Relaxed structures from a DFT study of the aqueous equilibrium [CrCl5(H2O)]²⁻ + Cl⁻ ⇌ [CrCl6]³⁻ + H2O

They can include metastable forms and fragments. Learned potentials proposed many of the starting structures.

A dissolved species (6 Cl and 1 Cr atoms, charge -3, quartet), relaxed in B3LYP-D4 in a continuum of water:
7
pbc="F F F"
Cr 0 0 0
Cl -0.797 -1.314 -1.871
Cl -1.204 -1.447 1.523
Cl 0.798 1.315 1.871
Cl 1.204 1.447 -1.523
Cl 1.946 -1.431 0.171
Cl -1.946 1.431 -0.172

A dissolved species with 12 outer waters (6 Cl, 1 Cr, 24 H and 12 O atoms, charge -3, quartet), relaxed in B3LYP-D4 in a continuum of water:
43
pbc="F F F"
Cr 0.836 -0.561 0.593
Cl 0.477 -2.161 -1.158
Cl -0.705 -1.78 1.982
Cl 1.112 1.063 2.376
Cl 2.449 0.614 -0.774
Cl 2.603 -1.916 1.445
Cl -0.875 0.861 -0.322
O -2.729 -2.415 -1.502
H -1.767 -2.367 -1.314
H -3.161 -2.167 -0.646
O -3.729 -1.738 0.962
H -3.847 -0.765 1.059
H -2.84 -1.877 1.35
O 1.222 1.498 -3.651
H 1.566 1.306 -2.758
H 0.695 0.692 -3.864
O 5.02 1.353 1.052
H 4.288 1.071 0.467
H 4.781 0.954 1.92
O -2.648 -0.029 -2.897
H -2.825 -0.906 -2.482
H -2.148 0.43 -2.194
O -1.918 0.653 3.63
H -1.162 1.24 3.452
H -1.608 -0.192 3.238
O 4.022 0.14 3.376
H 3.716 -0.639 2.861
H 3.212 0.684 3.39
O -3.572 1.029 1.38
H -2.804 1.058 0.773
H -3.134 0.978 2.26
O 1.58 3.523 0.397
H 1.295 2.939 1.13
H 1.804 2.867 -0.29
O -3.413 -4.95 -2.343
H -3.166 -4.039 -2.052
H -3.445 -4.896 -3.31
O 4.233 4.045 1.268
H 3.3 3.953 0.974
H 4.575 3.124 1.221
O -0.238 -0.85 -4.026
H 0.087 -1.279 -3.209
H -1.14 -0.547 -3.766

A dissolved species with 12 outer waters (6 Cl, 1 Cr, 24 H and 12 O atoms, charge -3, quartet), relaxed in B3LYP-D4 in a continuum of water:
43
pbc="F F F"
Cr 0.828 -0.01 0.099
Cl 0.795 -1.452 -1.825
Cl -1.065 -1.169 1.084
Cl 0.903 1.463 2.003
Cl 2.649 1.174 -0.898
Cl 2.337 -1.565 1.134
Cl -0.684 1.514 -0.966
O -2.842 -2.608 -1.161
H -2.177 -3.298 -1.381
H -2.412 -2.134 -0.419
O -1.947 0.971 3.351
H -1.043 1.232 3.072
H -2.016 0.076 2.973
O 0.205 -4.081 1.224
H -0.336 -3.268 1.311
H 1.101 -3.706 1.149
O 1.317 1.828 -3.899
H 1.577 1.632 -2.979
H 0.558 1.232 -4.068
O -3.054 2.206 1.059
H -2.279 2.042 0.482
H -2.785 1.809 1.917
O -2.917 -0.16 -2.488
H -2.878 -1.087 -2.154
H -2.218 0.303 -1.978
O -4.853 0.724 -0.528
H -4.261 1.222 0.079
H -4.258 0.417 -1.243
O 4.677 1.799 1.517
H 4.351 1.244 2.263
H 4.064 1.583 0.784
O 3.431 0.235 3.504
H 3.254 -0.511 2.894
H 2.623 0.771 3.378
O 3.939 4.361 2.244
H 4.717 4.92 2.105
H 4.23 3.455 1.977
O -0.685 -0.199 -4.333
H -1.578 -0.108 -3.94
H -0.195 -0.657 -3.617
O -0.602 -4.307 -1.475
H -0.352 -4.404 -0.528
H -0.121 -3.493 -1.727
